Relaxed point defects in TlAgTe (I4/m)

Each is one defect in a periodic cell, named by the atoms that it adds and removes. Nearby atoms may have rearranged, and its site needn't be the most stable one. Unless it was free, the lattice is the bulk crystal's, which may come from another functional.

One Ag vacancy (Ag19Te20Tl20), relaxed in r2SCAN+rVV10:
59
Lattice="0 12.449 0 -12.449 0 0 18.6735 -18.6735 11.4567" pbc="T T T"
Ag -7.185 1.082 0
Te -3.505 1.139 0
Te -11.376 3.513 0
Tl -5.06 3.994 0
Tl -8.637 5.121 0
Ag -0.836 5.676 0
Tl -3.943 7.415 0
Tl -7.478 8.459 0
Te -1.061 8.776 0
Te -8.96 11.324 0
Ag -5.265 11.362 0
Tl 1.121 -2.277 2.219
Tl -2.278 -1.262 2.189
Te -5.128 -2.761 2.276
Ag -7.315 -0.961 2.292
Ag -5.152 0.967 2.29
Tl 2.262 1.192 2.271
Tl -1.158 2.26 2.274
Te -7.347 2.752 2.272
Te -2.614 5.119 2.261
Te 2.571 7.36 2.264
Ag 0.966 5.07 2.355
Ag -0.796 7.331 2.418
Tl -3.918 -5.056 4.535
Tl 4.942 -4.008 4.475
Te -3.446 1.085 4.534
Tl -4.988 3.946 4.518
Tl 3.898 5.065 4.505
Ag -1.07 -7.203 4.63
Te -1.122 -3.426 4.645
Te 3.467 -1.122 4.567
Ag 7.184 -1.093 4.566
Ag 5.25 1.086 4.56
Te 1.112 3.428 4.636
Ag 1.101 -5.224 4.677
Te 5.103 -9.65 6.811
Te 7.336 -2.797 6.82
Ag 5.155 -0.978 6.827
Ag 7.326 1 6.78
Tl 2.307 -11.28 6.922
Ag 0.959 -7.318 6.891
Te 9.692 -7.346 6.89
Ag -0.974 -5.139 6.896
Te 2.778 -5.14 6.923
Tl 1.237 -2.278 6.939
Tl 11.167 -10.233 6.982
Tl 10.122 -1.16 6.952
Ag 5.428 -11.343 9.039
Ag 7.19 -13.603 9.101
Te 3.61 -13.554 9.196
Te 8.796 -11.314 9.193
Te 13.545 -8.985 9.181
Tl 7.346 -8.501 9.238
Ag 11.359 -7.186 9.165
Ag 13.522 -5.258 9.166
Tl 8.487 -5.032 9.185
Tl 5.067 -3.965 9.182
Te 11.326 -3.472 9.185
Tl 3.947 -7.486 9.268
